Crystal record: Cs3SeO4F (P-43m)

This crystal was modelled from Cs3TeO4F (P-43m; itself a constructed crystal) by replacing Te by Se.

How was it computed?
Structure relaxed by HSE06 in our DFT code. Relaxed separately: r2SCAN (our DFT code) and the machine-learned potential SevenNet-0.

Computing times, on virtual CPUs of a shared AMD EPYC server
Method | k-points | One run
HSE06 (our DFT code) | 5×5×5 | 34 s on 4 CPUs
r2SCAN (our DFT code) | 5×5×5 | 44 s on 1 CPU
mBJ (VASP) | 5×5×5 | not given
DD-RSH-CAM (VASP) | 3×3×3 | not given
HSE06+BSE (VASP) | 4×4×4 | not given
SevenNet-0 | n/a | under 1 s on 1 CPU
One run is the wall time to compute the 9-atom cell from scratch, at fixed geometry with those k-points, plus any analysis of its bands, orbitals and charges, which differs between methods. One run of DD-RSH-CAM (VASP) leaves out the run for its permittivity. The time of a method with +BSE in its name includes its semilocal bands and screening, but not the run whose gap it borrows.

Where are the atoms?
data_Cs3SeO4F
_symmetry_space_group_name_H-M 'P-43m'
_symmetry_Int_Tables_number 215
_cell_length_a 6.094
_cell_length_b 6.094
_cell_length_c 6.094
_cell_angle_alpha 90
_cell_angle_beta 90
_cell_angle_gamma 90
loop_
_atom_site_label
_atom_site_fract_x
_atom_site_fract_y
_atom_site_fract_z
O1 0.1556 0.1556 0.1556
F1 0.5 0.5 0.5
Se1 0 0 0
Cs1 0 0.5 0.5

Cs has 2 F at 3.05 and 4 O at 3.12 Å; Se has 4 O at 1.64 Å.

What does the calculation predict?
Property | HSE06 | r2SCAN | SevenNet-0
Band gap (eV) | 5.92 | 4.81 | n/a
Formation energy (eV/atom) | −1.712 | −1.826 | −1.695
Volume per atom (Å³) | 25.15 | 24.64 | 25.64
Bulk modulus (GPa) | n/a | n/a | 20
Harmonic-mean electron mass (m_e) | n/a | 0.513 | n/a
Shear modulus (GPa) | n/a | n/a | 9

In HSE06 the gap is direct. HLE16 in the program VASP disagrees on the harmonic-mean electron mass, giving 1.768 m_e. mBJ in the program VASP disagrees on the harmonic-mean electron mass, giving 0.953 m_e. Excitons were added by the Bethe-Salpeter equation (HSE06+BSE, in VASP), on PBEsol bands moved rigidly to the gap of HSE06. In tests, such excitons' binding energies lay up to 35% above those of published calculations. The ions are held still. In a polar crystal their screening weakens the real binding, at times severalfold if it is well under 1 eV. The equation's k-mesh and limited bands can put its refractive index 5% off, or 10% near the absorption edge. HSE06's gap is often 1 to 3 eV too narrow in a wide-gap crystal, and about 1 eV in a thin film, which puts the excitons too low by as much, and an index up to 15% too high. In HSE06+BSE, the lowest direct exciton's binding energy is 2.39 eV and the mean refractive index at 589 nm is 1.65. The binding energy counts from the smallest direct gap, and that exciton is dark or weak.

What is known of its stability?
At 0 K, HSE06 finds no imaginary vibration at the zone centre, though r2SCAN finds a vibration that is very soft or unstable.